Relaxed point defects in Mg6Se5S (C2/m)

Each is one defect in a periodic cell, named by the atoms that it adds and removes. Nearby atoms may have rearranged, and its site needn't be the most stable one. Unless it was free, the lattice is the bulk crystal's, which may come from another functional.

Fe in place of one Mg atom (FeMg23S4Se20, charge -3, atomic moments summing to 1.9 μB), relaxed in HSE06:
48
Lattice="-5.5423 5.7593 6.2666 -5.5423 -5.7593 6.2666 7.7581 5.7593 6.2693" pbc="T T T"
Fe 0.059 0.002 2.593
Se -1.151 2.043 3.182
Mg -3.306 -1.833 4.69
Mg -3.31 1.836 4.688
Mg 0.013 3.826 4.729
Se -2.181 3.833 6.293
Se 4.422 3.825 6.272
Se 1.085 5.76 6.299
Se -2.319 0.002 6.363
Se 1.131 1.959 6.363
Mg -4.33 -3.698 7.798
Mg -1.054 -1.828 7.835
Mg -1.054 1.831 7.836
Mg -4.325 3.703 7.795
Mg -4.484 0.001 7.885
Mg 2.204 3.836 7.866
Mg -1.2 5.76 7.921
Mg 5.338 5.765 7.864
Se -3.303 -1.903 9.446
S -6.65 0.004 9.432
S -0.009 0.001 9.438
Se -3.303 1.904 9.445
Se 3.303 1.912 9.445
Se -6.681 3.719 9.449
S -3.206 5.751 9.435
S 3.282 5.762 9.397
Se -0.006 3.833 9.457
Se -0.006 7.689 9.458
Mg 1.143 5.761 10.941
Mg -8.806 0.002 10.976
Mg -2.16 0.001 10.983
Mg -5.528 1.933 11
Mg 1.086 1.857 10.989
Mg -2.335 3.942 10.982
Mg -2.337 7.573 10.979
Mg 1.084 9.664 10.989
Se -11.054 -0.001 12.523
Se -1.12 1.939 12.536
Se 2.205 3.859 12.523
Se 2.207 7.663 12.525
Se -7.724 1.928 12.563
Se -4.41 3.804 12.629
Se -1.079 5.761 12.594
Mg -3.338 1.927 14.133
Mg -3.409 5.762 14.124
Mg 0.034 3.887 14.183
Mg 0.035 7.637 14.182
Se -2.241 3.856 15.71

Cr in place of one Mg atom (CrMg23S4Se20, charge +4, atomic moments summing to 2 μB), loosely relaxed in r2SCAN:
48
Lattice="-5.5423 5.7593 6.2666 -5.5423 -5.7593 6.2666 7.7581 5.7593 6.2693" pbc="T T T"
Se -0.008 -0.005 0.012
Se -1.054 1.858 3.186
Cr 0.089 0.003 4.639
Mg -0.011 3.938 4.647
Mg -3.365 -1.874 4.682
Mg -3.371 1.873 4.681
Se -2.078 0.001 6.164
Se 1.058 1.85 6.163
Se -5.545 -1.918 6.298
Se -5.546 1.915 6.298
Se -2.196 3.819 6.265
Se 4.418 3.801 6.29
Mg -4.377 -3.892 7.841
Mg -1.048 5.755 7.768
Mg -1.08 -1.864 7.873
Mg -4.607 -0.001 7.936
Mg -1.094 1.855 7.89
Mg -4.387 3.885 7.854
Mg 2.279 3.963 7.916
Mg 5.442 5.757 7.861
Se -3.32 -1.906 9.362
S -6.694 0 9.409
S 0.004 -0.002 9.411
Se -3.326 1.9 9.37
Se 3.321 1.929 9.406
Se 0.006 3.84 9.37
S 3.346 5.758 9.441
Se 0.012 7.675 9.367
Se -6.601 3.9 9.453
S -3.421 5.76 9.458
Mg -2.145 -0.002 10.93
Mg -5.557 1.829 10.923
Mg -2.229 3.876 10.909
Mg 1.176 5.758 10.923
Mg -2.216 7.643 10.898
Mg -8.792 -0.002 10.95
Mg 1.066 1.868 10.954
Mg 1.067 9.646 10.951
Se -4.478 3.91 12.441
Se -4.383 -0.001 12.508
Se -7.737 1.928 12.531
Se -1.154 5.762 12.505
Se -1.123 1.955 12.555
Mg -0.012 3.945 14.104
Mg -0.011 7.574 14.108
Mg -3.259 1.796 14.176
Mg -3.401 5.759 14.174
Se -2.223 3.83 15.671

Cr in place of one Mg atom (CrMg23S4Se20, charge +2, atomic moments summing to 2 μB), relaxed in r2SCAN:
48
Lattice="-5.5423 5.7593 6.2666 -5.5423 -5.7593 6.2666 7.7581 5.7593 6.2693" pbc="T T T"
Se -1.065 1.845 3.189
Mg -3.354 -1.876 4.685
Cr 0.062 -0.002 4.665
Mg -3.354 1.875 4.685
Mg -0.029 3.904 4.669
Se -2.081 -0.001 6.166
Se 1.062 1.84 6.18
Se -5.536 -1.926 6.286
Se -5.535 1.922 6.286
Se -2.212 3.839 6.277
Se 4.428 3.814 6.277
Mg -1.087 5.758 7.801
Mg 5.487 5.758 7.844
Mg -4.399 -3.899 7.852
Mg -1.075 -1.864 7.858
Mg -4.566 -0.002 7.906
Mg -1.075 1.862 7.858
Mg -4.399 3.895 7.852
Mg 2.278 3.943 7.898
Se -3.321 -1.907 9.374
S -6.676 -0.002 9.41
S 0.014 -0.001 9.399
Se -3.32 1.904 9.374
Se 3.325 1.935 9.389
Se 0.002 3.835 9.379
S 3.339 5.758 9.423
Se 0.002 7.682 9.379
Se -6.606 3.912 9.456
S -3.44 5.758 9.476
Mg -2.14 -0.002 10.923
Mg -5.571 1.853 10.936
Mg 1.079 1.864 10.944
Mg -2.246 3.884 10.928
Mg 1.162 5.759 10.945
Mg -2.246 7.632 10.928
Mg 1.078 9.653 10.945
Mg -8.825 -0.001 10.96
Se -4.48 3.914 12.449
Se -4.404 -0.001 12.515
Se 2.209 -0.001 12.53
Se -7.755 1.919 12.544
Se -1.113 1.942 12.541
Se -1.12 5.758 12.513
Mg 0.006 3.92 14.103
Mg -3.379 5.758 14.135
Mg 0.007 7.596 14.104
Mg -3.264 1.814 14.164
Se -2.218 3.823 15.658

Cr in place of one Mg atom (CrMg23S4Se20, atomic moments summing to 3.4 μB), loosely relaxed in r2SCAN:
48
Lattice="-5.5423 5.7593 6.2666 -5.5423 -5.7593 6.2666 7.7581 5.7593 6.2693" pbc="T T T"
Se -1.116 1.918 3.132
Mg -3.365 -1.869 4.681
Mg 0.058 0.005 4.687
Mg -3.353 1.871 4.669
Cr -0.028 3.888 4.678
Se -2.161 3.843 6.216
Se -2.228 -0.008 6.28
Se -5.527 1.945 6.26
Se 1.137 1.858 6.31
Se 4.424 3.839 6.261
Se -5.528 5.753 6.268
Mg -1.057 -1.867 7.831
Mg -1.066 1.866 7.848
Mg 2.236 3.877 7.845
Mg -1.164 5.764 7.85
Mg 5.474 5.753 7.848
Mg -4.415 -3.886 7.855
Mg -4.516 0.009 7.86
Mg -4.426 3.893 7.87
Se -3.394 -1.917 9.443
S -0.022 -0.016 9.405
S -6.684 0.07 9.357
Se -3.323 1.935 9.384
Se 3.314 1.926 9.408
Se -0.003 3.842 9.399
Se -6.665 3.858 9.407
S -3.328 5.751 9.385
S 3.315 5.767 9.399
Se -0.019 7.692 9.396
Mg -8.797 0.014 10.927
Mg -5.581 1.867 10.937
Mg 1.076 1.873 10.948
Mg -2.243 3.891 10.943
Mg 1.165 5.764 10.948
Mg 1.076 9.649 10.948
Mg -2.168 0.006 10.952
Mg -2.26 7.624 10.96
Se -4.435 0.005 12.532
Se -7.764 1.939 12.547
Se -1.107 1.921 12.537
Se -4.425 3.823 12.523
Se 2.211 3.84 12.535
Se -1.101 5.76 12.523
Mg -3.296 1.884 14.126
Mg 0.033 3.905 14.132
Mg -3.375 5.741 14.132
Mg 0.016 7.654 14.107
Se -2.217 3.845 15.67

Cr in place of one Mg atom (CrMg23S4Se20, charge -2, atomic moments summing to 3.7 μB), loosely relaxed in r2SCAN:
48
Lattice="-5.5423 5.7593 6.2666 -5.5423 -5.7593 6.2666 7.7581 5.7593 6.2693" pbc="T T T"
Se -1.13 1.871 3.085
Cr -0.053 3.932 4.629
Mg -3.35 -1.868 4.67
Mg 0.056 0.038 4.679
Mg -3.328 1.885 4.678
Se -2.214 -0.001 6.265
Se 1.125 1.885 6.309
Se -2.275 3.836 6.306
Se 4.439 3.839 6.262
Mg -1.084 1.888 7.831
Mg 2.23 3.889 7.833
Mg -1.166 5.747 7.831
Mg -4.404 -3.876 7.877
Mg -1.082 -1.87 7.855
Mg -4.501 -0.013 7.883
Mg -4.406 3.893 7.856
Mg 5.479 5.755 7.862
S -6.687 0.065 9.342
Se -3.267 -1.921 9.361
S -0.003 0.004 9.412
Se -3.335 1.921 9.401
Se 3.306 1.927 9.408
Se -6.633 3.842 9.414
Se -0.001 3.84 9.414
S -3.329 5.758 9.405
S 3.312 5.759 9.412
Se 0 7.677 9.41
Mg -8.78 -0.012 10.94
Mg -2.191 -0.007 10.949
Mg -5.576 1.827 10.942
Mg 1.075 1.865 10.948
Mg 1.168 5.768 10.945
Mg -2.275 7.643 10.949
Mg 1.08 9.65 10.946
Mg -2.26 3.887 10.956
Se 2.213 0.005 12.526
Se -7.758 1.926 12.526
Se -1.098 1.927 12.529
Se -4.459 3.836 12.52
Se 2.21 3.839 12.53
Se -1.099 5.759 12.524
Se 2.217 7.683 12.523
Se -4.419 0.044 12.58
Mg -3.295 1.878 14.12
Mg 0.039 3.892 14.147
Mg -3.389 5.756 14.118
Mg 0.021 7.647 14.119
Se -2.225 3.845 15.67

Cr in place of one Mg atom (CrMg23S4Se20, charge -1, atomic moments summing to 4 μB), loosely relaxed in r2SCAN:
48
Lattice="-5.5423 5.7593 6.2666 -5.5423 -5.7593 6.2666 7.7581 5.7593 6.2693" pbc="T T T"
Se -1.14 1.867 3.087
Cr -0.055 3.934 4.629
Mg -3.35 -1.869 4.676
Mg 0.054 0.033 4.682
Mg -3.332 1.888 4.679
Se -5.539 -1.921 6.263
Se -2.225 0.004 6.261
Se 1.131 1.883 6.31
Se -2.283 3.836 6.311
Se 4.431 3.841 6.27
Mg -1.075 -1.869 7.848
Mg -1.08 1.89 7.828
Mg 2.224 3.886 7.839
Mg -1.161 5.747 7.83
Mg -4.41 -3.875 7.877
Mg -4.505 -0.014 7.883
Mg -4.412 3.891 7.861
Mg 5.48 5.759 7.854
S -6.692 0.068 9.339
Se -3.257 -1.92 9.356
S -0.002 0.005 9.411
Se -3.326 1.915 9.408
Se 3.319 1.931 9.408
Se -6.648 3.841 9.408
Se -0.009 3.842 9.41
S -3.326 5.766 9.408
S 3.321 5.752 9.413
Se -0.003 7.676 9.411
Mg -8.78 -0.015 10.939
Mg -2.185 -0.01 10.95
Mg -5.577 1.831 10.945
Mg 1.074 1.87 10.948
Mg -2.258 3.891 10.95
Mg 1.166 5.763 10.947
Mg -2.273 7.646 10.95
Mg 1.077 9.65 10.948
Se 2.219 0.006 12.525
Se -7.766 1.918 12.526
Se -1.111 1.933 12.526
Se -4.442 3.837 12.526
Se -1.112 5.756 12.526
Se 2.219 7.681 12.524
Se -4.407 0.044 12.581
Mg -3.297 1.875 14.124
Mg 0.047 3.893 14.14
Mg -3.388 5.76 14.121
Mg 0.022 7.643 14.112
Se -2.22 3.844 15.664

Cr in place of one Mg atom (CrMg23S4Se20, charge +1, atomic moments summing to 2.7 μB), loosely relaxed in r2SCAN:
48
Lattice="-5.5423 5.7593 6.2666 -5.5423 -5.7593 6.2666 7.7581 5.7593 6.2693" pbc="T T T"
Se -1.073 1.859 3.173
Mg -3.355 -1.886 4.691
Cr 0.044 -0.001 4.674
Mg -3.354 1.884 4.691
Mg -0.026 3.898 4.678
Se -2.108 -0.001 6.187
Se 1.074 1.85 6.198
Se -5.531 -1.916 6.289
Se -5.531 1.913 6.289
Se -2.212 3.848 6.271
Se 4.431 3.818 6.281
Mg -4.399 -3.892 7.846
Mg -4.399 3.888 7.845
Mg -1.087 5.758 7.788
Mg 5.482 5.758 7.845
Mg -1.08 -1.874 7.858
Mg -4.569 -0.002 7.919
Mg -1.079 1.872 7.858
Mg 2.284 3.944 7.899
Se -3.321 -1.905 9.384
S -6.683 -0.002 9.408
S 0.012 -0.001 9.397
Se -3.322 1.902 9.383
Se 3.329 1.934 9.381
Se 0.002 3.844 9.372
Se -6.616 3.899 9.44
S 3.342 5.759 9.434
Se 0.002 7.673 9.372
S -3.433 5.757 9.47
Mg -2.132 -0.001 10.933
Mg -5.57 1.858 10.945
Mg 1.08 1.873 10.944
Mg -2.245 3.878 10.933
Mg -2.245 7.636 10.933
Mg 1.08 9.643 10.944
Mg -8.83 -0.001 10.953
Mg 1.165 5.758 10.952
Se -4.396 -0.001 12.519
Se 2.208 -0.001 12.527
Se -7.755 1.909 12.538
Se -1.111 1.937 12.546
Se -4.47 3.905 12.465
Se -1.119 5.758 12.498
Mg 0.004 3.922 14.085
Mg -3.374 5.758 14.121
Mg 0.004 7.594 14.085
Mg -3.259 1.814 14.165
Se -2.214 3.824 15.649

Cr in place of one Mg atom (CrMg23S4Se20, charge +3, atomic moments summing to 2.7 μB), relaxed in r2SCAN:
48
Lattice="-5.5423 5.7593 6.2666 -5.5423 -5.7593 6.2666 7.7581 5.7593 6.2693" pbc="T T T"
Se -0.004 0 0.018
Se -1.06 2.007 3.204
Mg -3.369 -1.852 4.687
Mg 0.051 -0.016 4.673
Mg -3.36 1.835 4.68
Cr -0.027 3.897 4.683
Se 1.05 2.029 6.184
Se -2.123 3.823 6.2
Se 4.408 3.833 6.235
Se 1.056 5.686 6.2
Se -2.225 -0.009 6.282
Se -5.542 1.941 6.287
Mg -1.043 -1.849 7.832
Mg 5.462 5.732 7.836
Mg -4.405 -3.912 7.857
Mg -4.491 0.004 7.856
Mg -1.083 1.839 7.867
Mg -4.446 3.91 7.883
Mg 2.258 3.911 7.878
Mg -1.178 5.771 7.863
S 0.001 0.002 9.378
Se -3.327 1.946 9.381
Se 3.331 1.917 9.388
Se -6.675 3.831 9.408
Se 0.012 3.836 9.4
S -3.327 5.749 9.383
S 3.327 5.774 9.388
Se -0.004 7.692 9.379
Se -3.431 -1.922 9.465
S -6.591 -0.102 9.492
Mg -2.159 0.022 10.925
Mg 1.078 1.846 10.939
Mg -5.579 1.865 10.94
Mg -2.244 3.912 10.922
Mg 1.165 5.777 10.947
Mg -2.251 7.601 10.925
Mg 1.077 9.67 10.935
Mg -8.81 0.019 10.95
Se -1.117 1.93 12.541
Se -4.417 3.829 12.526
Se 2.198 3.824 12.529
Se -1.118 5.771 12.544
Se -7.766 1.953 12.552
Mg -3.277 1.881 14.15
Mg 0.022 3.908 14.125
Mg -3.367 5.735 14.143
Mg -0.008 7.679 14.076
Se -2.203 3.834 15.69

Cr in place of one Mg atom (CrMg23S4Se20, charge +1, atomic moments summing to 2.7 μB), relaxed in HSE06:
48
Lattice="-5.5423 5.7593 6.2666 -5.5423 -5.7593 6.2666 7.7581 5.7593 6.2693" pbc="T T T"
Se -1.068 1.84 3.187
Mg -3.353 -1.883 4.69
Cr 0.038 -0.001 4.667
Mg -3.353 1.882 4.69
Mg -0.026 3.893 4.677
Se -2.082 -0.001 6.166
Se 1.063 1.826 6.183
Se -5.528 -1.922 6.288
Se -5.528 1.919 6.287
Se -2.213 3.846 6.275
Se 4.428 3.813 6.279
Mg -1.097 5.758 7.802
Mg 5.481 5.759 7.844
Mg -4.399 -3.895 7.852
Mg -1.076 -1.869 7.857
Mg -4.564 -0.001 7.912
Mg -1.076 1.867 7.857
Mg -4.399 3.892 7.851
Mg 2.278 3.939 7.895
Se -3.319 -1.905 9.381
S -6.675 -0.002 9.409
S 0.015 -0.001 9.398
Se -3.319 1.902 9.381
Se 3.33 1.937 9.38
Se 0.002 3.838 9.377
S 3.338 5.759 9.429
Se 0.002 7.678 9.377
Se -6.611 3.918 9.454
S -3.453 5.758 9.482
Mg -2.131 -0.001 10.93
Mg -5.569 1.864 10.944
Mg 1.081 1.869 10.944
Mg -2.25 3.884 10.929
Mg -2.25 7.631 10.929
Mg 1.079 9.648 10.944
Mg -8.827 -0.001 10.953
Mg 1.167 5.758 10.952
Se -4.481 3.929 12.449
Se -4.403 -0.001 12.519
Se 2.208 -0.001 12.529
Se -7.756 1.911 12.541
Se -1.113 1.943 12.543
Se -1.113 5.757 12.505
Mg 0.012 3.914 14.094
Mg -3.375 5.758 14.121
Mg 0.012 7.601 14.094
Mg -3.264 1.819 14.162
Se -2.214 3.821 15.649

Cr in place of one Mg atom (CrMg23S4Se20, atomic moments summing to 3.4 μB), relaxed in HSE06:
48
Lattice="-5.5423 5.7593 6.2666 -5.5423 -5.7593 6.2666 7.7581 5.7593 6.2693" pbc="T T T"
Se -1.122 1.954 3.113
Mg -3.343 -1.875 4.664
Cr 0.054 -0.001 4.664
Mg -3.343 1.874 4.664
Mg -0.028 3.881 4.679
Se -2.094 -0.001 6.176
Se -5.513 -1.908 6.26
Se -5.514 1.907 6.261
Se 1.122 1.944 6.273
Se -2.218 3.847 6.282
Se 4.444 3.832 6.258
Se -5.541 5.758 6.268
Mg -1.063 -1.875 7.845
Mg -1.064 1.872 7.846
Mg -1.126 5.758 7.83
Mg -4.417 -3.889 7.862
Mg -4.537 -0.001 7.887
Mg -4.416 3.887 7.861
Mg 2.25 3.889 7.853
Mg 5.488 5.76 7.859
Se -3.318 -1.907 9.377
S -6.659 0.001 9.407
S 0.005 -0.001 9.392
Se -3.318 1.904 9.377
Se 3.318 1.921 9.403
Se -6.661 3.812 9.385
Se -0.018 3.849 9.404
S 3.328 5.759 9.391
Se -0.019 7.666 9.405
S -3.427 5.758 9.471
Mg -8.814 -0.001 10.945
Mg -2.145 -0.001 10.936
Mg -5.57 1.876 10.948
Mg 1.082 1.869 10.943
Mg 1.172 5.758 10.942
Mg 1.082 9.647 10.942
Mg -2.259 3.883 10.955
Mg -2.257 7.632 10.954
Se -4.421 -0.003 12.521
Se -7.762 1.91 12.549
Se -1.098 1.924 12.523
Se -4.417 3.803 12.546
Se -1.107 5.758 12.536
Mg -3.291 1.867 14.12
Mg 0.027 3.892 14.114
Mg -3.386 5.756 14.112
Mg 0.028 7.626 14.115
Se -2.225 3.837 15.672

Cr in place of one Mg atom (CrMg23S4Se20, charge -1, atomic moments summing to 4 μB), relaxed in HSE06:
48
Lattice="-5.5423 5.7593 6.2666 -5.5423 -5.7593 6.2666 7.7581 5.7593 6.2693" pbc="T T T"
Se -1.129 1.957 3.103
Cr 0.095 0.001 4.634
Mg -3.329 -1.856 4.675
Mg -3.329 1.853 4.675
Mg -0.028 3.853 4.676
Se 4.439 3.846 6.25
Se -2.26 -0.002 6.307
Se 1.124 1.959 6.299
Se -2.216 3.828 6.262
Mg -1.069 -1.861 7.831
Mg -4.482 -0.001 7.836
Mg -1.069 1.859 7.83
Mg 2.241 3.868 7.843
Mg -4.41 -3.908 7.881
Mg -4.41 3.906 7.881
Mg -1.161 5.758 7.863
Mg 5.502 5.758 7.872
S -3.26 5.758 9.345
Se -3.321 -1.934 9.402
S -6.631 -0.002 9.393
S -0.008 -0.001 9.4
Se -3.321 1.931 9.401
Se 3.323 1.907 9.416
Se -6.67 3.802 9.371
Se 0.005 3.827 9.417
S 3.317 5.758 9.38
Se 0.003 7.688 9.418
Mg -8.789 -0.001 10.935
Mg -2.167 -0.002 10.941
Mg -5.57 1.903 10.942
Mg 1.08 1.865 10.943
Mg -2.274 3.911 10.942
Mg 1.17 5.758 10.938
Mg -2.275 7.604 10.943
Mg 1.08 9.651 10.943
Se -11.073 -0.001 12.53
Se -4.451 -0.002 12.529
Se -7.758 1.928 12.53
Se -1.103 1.91 12.517
Se 2.21 3.825 12.512
Se -1.097 5.758 12.55
Se 2.209 7.691 12.513
Se -4.42 3.799 12.565
Mg -3.302 1.888 14.109
Mg 0.035 3.876 14.13
Mg -3.404 5.758 14.107
Mg 0.035 7.64 14.131
Se -2.219 3.849 15.683

Cr in place of one Mg atom (CrMg23S4Se20, charge +4, atomic moments summing to 2 μB), relaxed in HSE06:
48
Lattice="-5.5423 5.7593 6.2666 -5.5423 -5.7593 6.2666 7.7581 5.7593 6.2693" pbc="T T T"
Se -0.009 -0.002 0.02
Se -1.052 1.838 3.182
Cr 0.064 0.002 4.629
Mg -3.367 -1.874 4.673
Mg -3.376 1.872 4.675
Mg -0.011 3.927 4.651
Se -2.059 0.003 6.146
Se 1.051 1.823 6.155
Se -5.542 -1.923 6.299
Se -5.545 1.919 6.299
Se -2.189 3.808 6.266
Se 4.415 3.786 6.285
Mg -4.365 -3.9 7.845
Mg -1.043 5.754 7.77
Mg 5.44 5.755 7.847
Mg -1.082 -1.858 7.881
Mg -4.614 -0.001 7.935
Mg -1.095 1.851 7.896
Mg -4.376 3.894 7.853
Mg 2.279 3.953 7.906
Se -3.321 -1.908 9.365
S -6.69 -0.004 9.416
S -0.002 -0.001 9.412
Se -3.328 1.906 9.371
Se 3.313 1.926 9.41
Se 0.011 3.832 9.374
S 3.35 5.759 9.425
Se 0.017 7.683 9.371
Se -6.593 3.921 9.451
S -3.439 5.76 9.474
Mg -2.146 -0.002 10.934
Mg -5.559 1.835 10.927
Mg -2.225 3.887 10.902
Mg 1.19 5.757 10.918
Mg -2.214 7.633 10.888
Mg -8.791 -0.001 10.958
Mg 1.065 1.861 10.957
Mg 1.062 9.654 10.957
Se -4.489 3.937 12.425
Se -4.382 -0.005 12.505
Se -7.73 1.942 12.536
Se -1.152 5.764 12.516
Se -1.121 1.968 12.551
Mg -0.009 3.937 14.118
Mg -0.005 7.582 14.125
Mg -3.261 1.805 14.165
Mg -3.414 5.757 14.181
Se -2.23 3.832 15.679

Cr in place of one Mg atom (CrMg23S4Se20, charge -2, atomic moments summing to 3.7 μB), relaxed in HSE06:
48
Lattice="-5.5423 5.7593 6.2666 -5.5423 -5.7593 6.2666 7.7581 5.7593 6.2693" pbc="T T T"
Se -1.125 1.964 3.101
Cr 0.091 -0.001 4.626
Mg -3.328 -1.858 4.675
Mg -3.331 1.856 4.674
Mg -0.026 3.858 4.678
Se -2.264 0 6.31
Se 1.122 1.966 6.305
Se -2.212 3.832 6.259
Se 4.439 3.842 6.253
Se 1.094 5.757 6.265
Mg -1.073 -1.863 7.833
Mg -4.481 0 7.841
Mg -1.074 1.862 7.833
Mg 2.244 3.872 7.846
Mg -4.406 -3.907 7.879
Mg -4.405 3.905 7.879
Mg -1.16 5.757 7.859
Mg 5.499 5.757 7.873
S -3.254 5.756 9.341
Se -3.331 -1.93 9.4
S -6.635 0 9.395
S -0.001 -0.003 9.405
Se -3.326 1.926 9.404
Se 3.32 1.912 9.412
Se -6.669 3.79 9.364
Se 0.01 3.832 9.416
S 3.316 5.761 9.381
Se 0.01 7.683 9.416
Mg -8.795 0 10.936
Mg -2.166 -0.002 10.943
Mg -5.567 1.898 10.944
Mg 1.083 1.868 10.943
Mg -2.276 3.908 10.943
Mg 1.173 5.758 10.938
Mg -2.278 7.606 10.943
Mg 1.081 9.648 10.945
Se -11.082 0.001 12.529
Se -7.751 1.925 12.531
Se -1.101 1.913 12.519
Se 2.21 3.831 12.515
Se -1.096 5.755 12.545
Se 2.208 7.685 12.516
Se -4.42 3.795 12.567
Mg -3.299 1.887 14.109
Mg 0.032 3.879 14.128
Mg -3.401 5.759 14.105
Mg 0.03 7.636 14.125
Se -2.226 3.847 15.679
